Relaxed point defects in ZnAl2GeN4 (I-42m)

Each is one defect in a periodic cell, named by the atoms that it adds and removes. Nearby atoms may have rearranged, and its site needn't be the most stable one. Unless it was free, the lattice is the bulk crystal's, which may come from another functional.

One N vacancy (Al24Ge12N47Zn12, net moment 1 μB), relaxed in r2SCAN:
95
Lattice="-6.6925 -6.6925 -4.3624 6.6925 -6.6925 -4.3624 17.8465 -17.8465 0" pbc="T T T"
N 10.109 -23.492 -7.583
N 1.19 -14.561 -7.583
N -1.173 -12.199 -7.576
Al 2.244 -13.334 -6.609
Al 0.054 -11.143 -6.604
Al 15.626 -26.786 -6.546
Al 13.389 -24.543 -6.547
Al 11.152 -22.305 -6.545
Al 8.912 -20.088 -6.533
Al 6.676 -17.85 -6.529
Al 4.449 -15.61 -6.544
Al 6.691 -13.392 -6.542
N 14.435 -25.739 -5.506
N 18.89 -25.731 -5.498
N 12.349 -23.347 -5.51
N 16.812 -23.349 -5.509
N 9.97 -21.267 -5.493
N 14.431 -21.257 -5.521
N 7.881 -18.885 -5.494
N 12.34 -18.877 -5.522
N 5.493 -16.788 -5.493
N 9.969 -16.804 -5.499
N 3.388 -14.395 -5.519
N 7.882 -14.436 -5.507
N 5.501 -12.344 -5.504
N -1.01 -9.998 -5.515
N 3.399 -9.984 -5.5
Zn 15.639 -24.551 -4.386
Zn 11.157 -24.537 -4.37
Ge 13.396 -22.297 -4.384
Ge 17.843 -22.313 -4.354
Ge 22.311 -22.312 -4.358
Zn 11.151 -20.055 -4.383
Zn 15.61 -20.076 -4.36
Zn 20.075 -20.081 -4.361
Ge 8.926 -17.845 -4.359
Ge 13.383 -17.842 -4.369
Ge 17.839 -17.843 -4.359
Zn 6.69 -15.613 -4.357
Zn 11.178 -15.596 -4.362
Zn 15.599 -15.603 -4.354
Ge 4.449 -13.379 -4.371
Ge 8.927 -13.39 -4.366
Zn 2.146 -11.236 -4.421
Zn 6.692 -11.15 -4.361
Zn 11.166 -11.171 -4.352
Ge -4.458 -8.925 -4.362
Ge 0.005 -8.936 -4.366
Ge 4.453 -8.929 -4.36
Ge 0.077 -13.305 -4.316
Zn 2.232 -6.699 -4.345
N 12.362 -21.224 -3.265
N -3.376 -5.488 -3.27
N 16.805 -21.262 -3.22
N 21.269 -21.273 -3.219
N 9.966 -18.892 -3.219
N 14.425 -18.881 -3.225
N 18.886 -18.886 -3.222
N 7.883 -16.805 -3.221
N 12.342 -16.811 -3.222
N 14.427 -14.466 -3.166
N 5.491 -14.417 -3.228
N 9.964 -14.43 -3.225
N 3.388 -12.34 -3.245
N 7.884 -12.342 -3.232
N 12.304 -12.34 -3.164
N 1.043 -9.995 -3.241
N 5.505 -9.956 -3.22
N 9.965 -9.964 -3.224
N -1.039 -7.894 -3.226
N 3.427 -7.885 -3.21
N 1.037 -5.507 -3.214
Al 13.39 -20.067 -2.184
Al 17.846 -20.075 -2.181
Al 11.158 -17.85 -2.182
Al 15.613 -17.843 -2.18
Al 8.927 -15.616 -2.187
Al 13.376 -15.632 -2.161
Al 6.691 -13.377 -2.194
Al 11.14 -13.394 -2.162
Al 8.922 -11.154 -2.182
Al 4.451 -11.146 -2.194
Al 2.234 -8.936 -2.185
Al 6.695 -8.905 -2.166
Al 4.481 -6.693 -2.161
Al -2.224 -4.456 -2.184
Al 2.231 -4.465 -2.177
N 16.649 -19.042 -1.141
N 14.575 -16.672 -1.119
N 12.189 -14.583 -1.125
N 10.099 -12.194 -1.128
N 7.735 -10.109 -1.143
N 5.689 -7.699 -1.118
N 3.275 -5.652 -1.139
N 1.189 -3.269 -1.139
